Relaxed structures: Al0.5Ga0.5Sb/In0.3125Al0.6875As0.8125Sb0.1875 on In0.9375Al0.0625As(001)

Each layer is strained to the substrate's lattice, and an alloy is one quasirandom cell.

Bulk Al0.5Ga0.5Sb, strained in its (001) plane (Al0.5Ga0.5Sb), relaxed in r2SCAN+rVV10:
{"group": "C2", "cell": {"a": 12.12, "b": 12.12, "c": 12.422, "beta": 90.0}, "sites": [["Al", "4c", 0.125, 0.8744, 0.126], ["Al", "4c", 0.1251, 0.3755, 0.1254], ["Al", "4c", 0.1255, 0.125, 0.3757], ["Al", "4c", 0.1256, 0.125, 0.8743], ["Ga", "4c", 0.1243, 0.625, 0.8742], ["Ga", "4c", 0.1244, 0.625, 0.3757], ["Ga", "4c", 0.125, 0.3756, 0.6241], ["Ga", "4c", 0.125, 0.8744, 0.6244], ["Sb", "2a", 0, 0.25, 0], ["Sb", "2a", 0, 0.7489, 0], ["Sb", "2b", 0, 0.2512, 0.5], ["Sb", "2b", 0, 0.7499, 0.5], ["Sb", "4c", 0.0005, 0.5006, 0.7489], ["Sb", "4c", 0.0006, 0.9994, 0.7489], ["Sb", "4c", 0.2489, 0.75, 0.7499], ["Sb", "4c", 0.2494, 0.4995, 0.499], ["Sb", "4c", 0.2494, 0.5006, 0.999], ["Sb", "4c", 0.25, 0.75, 0.2521]]}

Bulk In0.3125Al0.6875As0.8125Sb0.1875, strained in its (001) plane (11 Al, 13 As, 5 In and 3 Sb atoms), relaxed in r2SCAN+rVV10:
32
Lattice="8.5701 0 0 0 8.5701 0 0 0 11.3877" pbc="T T T"
In 0.034 4.295 0.686
In 0.031 8.562 0.684
Al 4.256 0.001 0.895
In 4.254 4.274 0.873
As 6.386 8.454 2.175
As 6.482 4.401 2.254
As 2.179 8.564 2.283
As 2.084 4.293 2.362
Al 2.039 2.131 3.583
In 6.521 2.126 3.589
Al 2.128 6.441 3.67
Al 6.442 6.442 3.653
As 4.288 6.429 5.025
As 8.568 6.442 5.013
As 0.108 2.131 5.084
Sb 4.188 2.146 5.084
Al 0.028 4.296 6.359
Al 0.027 8.561 6.361
Al 4.264 4.389 6.473
Al 4.262 8.47 6.469
As 6.469 0.078 7.665
As 6.464 4.21 7.683
As 2.108 4.311 7.784
As 2.098 8.545 7.767
Al 2.06 2.131 9.104
Al 6.515 2.132 9.083
Al 2.043 6.438 9.105
In 6.508 6.438 9.128
As 8.568 2.144 10.496
Sb 4.293 2.051 10.595
As 0.109 6.427 10.565
Sb 4.177 6.513 10.652

A superlattice of the two layers (27 Al, 20 As, 12 Ga, 9 In and 28 Sb atoms), relaxed in r2SCAN:
96
Lattice="8.5701 0 0 0 8.5701 0 0 0 35.7283" pbc="T T T"
Ga 0.02 4.327 0.77
Ga 4.282 4.422 0.841
Al 0.023 8.54 0.779
Ga 4.283 8.439 0.858
Sb 6.449 4.319 2.333
Sb 2.133 4.334 2.359
Sb 2.138 8.525 2.378
Sb 6.447 8.536 2.351
Al 2.155 2.148 3.872
Al 6.422 2.146 3.872
Ga 6.455 6.422 3.917
Al 2.126 6.424 3.965
Sb 0.003 2.142 5.432
Sb 4.289 2.152 5.452
Sb 4.312 6.42 5.464
Sb 8.553 6.429 5.501
Al 4.296 0.002 7.019
Al 8.563 0.015 7.026
Ga 4.295 4.287 7.011
Al 8.564 4.27 7.017
Sb 6.429 0.007 8.592
Sb 2.153 4.288 8.552
Sb 6.419 4.278 8.57
Sb 2.143 8.563 8.572
Al 2.14 2.149 10.116
Ga 6.419 2.154 10.123
Ga 2.142 6.415 10.114
Ga 6.424 6.416 10.116
Sb 4.29 2.146 11.656
Sb 8.555 2.164 11.666
Sb 4.283 6.425 11.655
Sb 8.568 6.407 11.662
Ga 4.29 0.005 13.183
Al 8.558 0.002 13.195
Ga 4.289 4.281 13.191
Ga 8.56 4.285 13.24
Sb 2.153 0.023 14.718
Sb 6.407 0.006 14.745
Sb 2.168 4.263 14.75
Sb 6.395 4.282 14.774
Al 2.18 6.443 16.245
Al 2.167 2.127 16.337
Al 6.392 2.129 16.344
Ga 6.374 6.442 16.288
Sb 0.003 6.429 17.707
Sb 8.565 2.146 17.844
Sb 4.278 2.046 17.949
Sb 4.263 6.518 17.869
In 0.013 4.356 19.528
In 0.011 8.504 19.524
In 4.261 4.315 19.56
Al 4.265 8.531 19.593
As 6.436 4.415 21.037
As 6.346 8.435 20.958
As 2.211 8.529 21.031
As 2.121 4.32 21.112
Al 2.057 2.127 22.306
In 6.494 2.124 22.346
Al 2.149 6.439 22.447
Al 6.413 6.441 22.441
As 0.112 2.129 23.8
As 4.282 6.429 23.821
As 8.569 6.441 23.76
Sb 4.173 2.143 23.85
Al 0.031 4.29 25.097
Al 0.029 8.565 25.1
Al 4.261 4.383 25.241
Al 4.259 8.474 25.24
As 6.476 0.079 26.414
As 6.47 4.205 26.43
As 2.101 4.307 26.535
As 2.09 8.547 26.519
Al 6.521 2.132 27.828
Al 2.038 6.436 27.849
Al 2.056 2.131 27.85
In 6.51 6.436 27.878
As 0 2.145 29.238
Sb 4.294 2.051 29.329
As 0.113 6.425 29.314
Sb 4.172 6.512 29.396
In 0.044 4.288 30.818
In 0.039 8.567 30.811
Al 4.256 0.007 31.019
In 4.254 4.268 31.003
As 6.389 8.459 32.288
As 2.183 0.009 32.414
As 6.487 4.395 32.374
As 2.088 4.28 32.501
Al 2.045 2.129 33.746
In 6.529 2.124 33.71
Al 2.131 6.443 33.771
Al 6.447 6.445 33.751
As 4.291 6.435 35.092
As 0.003 6.453 35.107
As 0.095 2.129 35.233
Sb 4.215 2.142 35.23
